Relaxed structures: P63/mmc Os(0001) on Pm-3m CsHgF3(100)

10 cells of Os(0001) on 3 of CsHgF3(100), with [1-100] along [010]; the film is strained by +0.5% and −3.2% in the plane and +0.8% along its normal. The learned potential PET-MAD placed the film on the substrate, for up to three pairs of terminations. DFT then relaxed up to 6 Å on each side of the interface, with the rest of the substrate held and the rest of the film rigid, and the same atoms of each slab alone.

The interface (Cs15F45Hg15Os60), relaxed in r2SCAN+rVV10:
135
Lattice="4.5725 0 0 0 13.7176 0 0 0 48" pbc="T T F"
F 2.279 2.288 7.121
F 2.279 6.86 7.121
F 2.279 11.433 7.121
Cs 4.567 4.571 7.332
Cs 4.567 9.143 7.332
Cs 4.567 13.716 7.332
F 2.279 0.001 9.417
Hg 2.284 2.289 9.365
F 4.57 2.275 9.415
F 2.279 4.574 9.417
F 4.57 6.847 9.415
Hg 2.284 6.862 9.365
F 2.279 9.146 9.417
Hg 2.284 11.434 9.365
F 4.57 11.42 9.415
F 2.284 2.283 11.656
Cs 4.569 4.569 11.705
F 2.284 6.856 11.656
Cs 4.569 9.142 11.705
F 2.284 11.428 11.656
Cs 4.569 13.714 11.705
F 2.286 0 13.943
F 0 2.286 13.943
Hg 2.286 2.286 13.943
F 2.286 4.572 13.943
F 0 6.859 13.943
Hg 2.286 6.859 13.943
F 2.286 9.145 13.943
F 0 11.431 13.943
Hg 2.286 11.431 13.943
Cs 0 0 16.229
F 2.286 2.286 16.229
Cs 0 4.572 16.229
F 2.286 6.859 16.229
Cs 0 9.145 16.229
F 2.286 11.431 16.229
F 2.286 0 18.515
F 0 2.286 18.515
Hg 2.286 2.286 18.515
F 2.286 4.572 18.515
F 0 6.859 18.515
Hg 2.286 6.859 18.515
F 2.286 9.145 18.515
F 0 11.431 18.515
Hg 2.286 11.431 18.515
Cs 0 0 20.802
F 2.286 2.286 20.802
Cs 0 4.572 20.802
F 2.286 6.859 20.802
Cs 0 9.145 20.802
F 2.286 11.431 20.802
F 2.286 0 23.088
F 0 2.286 23.088
Hg 2.286 2.286 23.088
F 2.286 4.572 23.088
F 0 6.859 23.088
Hg 2.286 6.859 23.088
F 2.286 9.145 23.088
F 0 11.431 23.088
Hg 2.286 11.431 23.088
Cs 0.122 4.572 25.091
Cs 4.482 0.033 25.418
F 2.386 2.485 25.391
F 2.385 6.663 25.391
Cs 4.503 9.098 25.419
F 1.949 11.442 25.39
F 4.158 11.42 26.983
Hg 2.664 2.923 27.542
Hg 2.664 6.219 27.542
Hg 1.826 11.432 27.692
F 2.799 0.272 28.07
F 0.47 1.628 28.078
F 0.464 4.571 28.055
F 0.47 7.513 28.078
F 2.797 8.87 28.07
Os 2.816 0.417 30.082
Os 0.523 1.813 30.072
Os 2.808 3.204 30.126
Os 0.516 4.571 30.07
Os 2.808 5.938 30.126
Os 0.523 7.328 30.072
Os 2.815 8.725 30.082
Os 0.54 10.11 30.128
Os 0.54 12.749 30.128
Os 2.824 11.43 30.153
Os 1.284 0.463 32.17
Os 3.567 1.821 32.17
Os 1.273 3.199 32.175
Os 3.573 4.571 32.202
Os 1.273 5.943 32.175
Os 3.567 7.321 32.17
Os 1.284 8.679 32.17
Os 3.57 10.044 32.201
Os 1.28 11.43 32.201
Os 3.57 12.815 32.201
Os 0.527 1.829 34.343
Os 2.812 3.196 34.342
Os 0.53 4.571 34.346
Os 2.812 5.945 34.342
Os 0.527 7.312 34.343
Os 2.813 0.464 34.351
Os 2.812 8.678 34.351
Os 0.528 10.049 34.357
Os 2.816 11.43 34.361
Os 0.528 12.81 34.357
Os 1.29 0.455 36.568
Os 3.576 1.827 36.568
Os 1.29 3.199 36.568
Os 3.576 4.571 36.568
Os 1.29 5.942 36.568
Os 3.576 7.314 36.568
Os 1.29 8.686 36.568
Os 3.576 10.058 36.568
Os 1.29 11.43 36.568
Os 3.576 12.801 36.568
Os 2.822 0.456 38.761
Os 0.536 1.828 38.761
Os 2.822 3.2 38.761
Os 0.536 4.572 38.761
Os 2.822 5.943 38.761
Os 0.536 7.315 38.761
Os 2.822 8.687 38.761
Os 0.536 10.059 38.761
Os 2.822 11.43 38.761
Os 0.536 12.802 38.761
Os 1.279 0.457 40.864
Os 3.565 1.829 40.864
Os 1.279 3.201 40.864
Os 3.565 4.572 40.864
Os 1.279 5.944 40.864
Os 3.565 7.316 40.864
Os 1.279 8.688 40.864
Os 3.565 10.06 40.864
Os 1.279 11.431 40.864
Os 3.565 12.803 40.864

The strained slab of P63/mmc Os(0001) alone (Os60), relaxed in r2SCAN+rVV10:
60
Lattice="4.5725 0 0 0 13.7176 0 0 0 24" pbc="T T F"
Os 2.789 0.458 6.611
Os 0.503 1.829 6.611
Os 2.789 3.201 6.611
Os 0.503 4.573 6.611
Os 2.789 5.945 6.611
Os 0.503 7.316 6.611
Os 2.789 8.688 6.611
Os 0.503 10.06 6.611
Os 2.789 11.432 6.611
Os 0.503 12.803 6.611
Os 1.252 0.458 8.703
Os 3.538 1.829 8.703
Os 1.252 3.201 8.703
Os 3.538 4.573 8.703
Os 1.252 5.945 8.703
Os 3.538 7.316 8.703
Os 1.252 8.688 8.703
Os 3.538 10.06 8.703
Os 1.252 11.432 8.703
Os 3.538 12.803 8.703
Os 2.788 0.457 10.868
Os 0.502 1.829 10.868
Os 2.788 3.201 10.868
Os 0.502 4.573 10.868
Os 2.788 5.944 10.868
Os 0.502 7.316 10.868
Os 2.788 8.688 10.868
Os 0.502 10.06 10.868
Os 2.788 11.431 10.868
Os 0.502 12.803 10.868
Os 1.268 0.457 13.084
Os 3.554 1.829 13.084
Os 1.268 3.201 13.084
Os 3.554 4.573 13.084
Os 1.268 5.944 13.084
Os 3.554 7.316 13.084
Os 1.268 8.688 13.084
Os 3.554 10.06 13.084
Os 1.268 11.431 13.084
Os 3.554 12.803 13.084
Os 2.8 0.458 15.277
Os 0.514 1.83 15.277
Os 2.8 3.202 15.277
Os 0.514 4.574 15.277
Os 2.8 5.945 15.277
Os 0.514 7.317 15.277
Os 2.8 8.689 15.277
Os 0.514 10.06 15.277
Os 2.8 11.432 15.277
Os 0.514 12.804 15.277
Os 1.257 0.459 17.38
Os 3.543 1.831 17.38
Os 1.257 3.203 17.38
Os 3.543 4.574 17.38
Os 1.257 5.946 17.38
Os 3.543 7.318 17.38
Os 1.257 8.69 17.38
Os 3.543 10.061 17.38
Os 1.257 11.433 17.38
Os 3.543 12.805 17.38
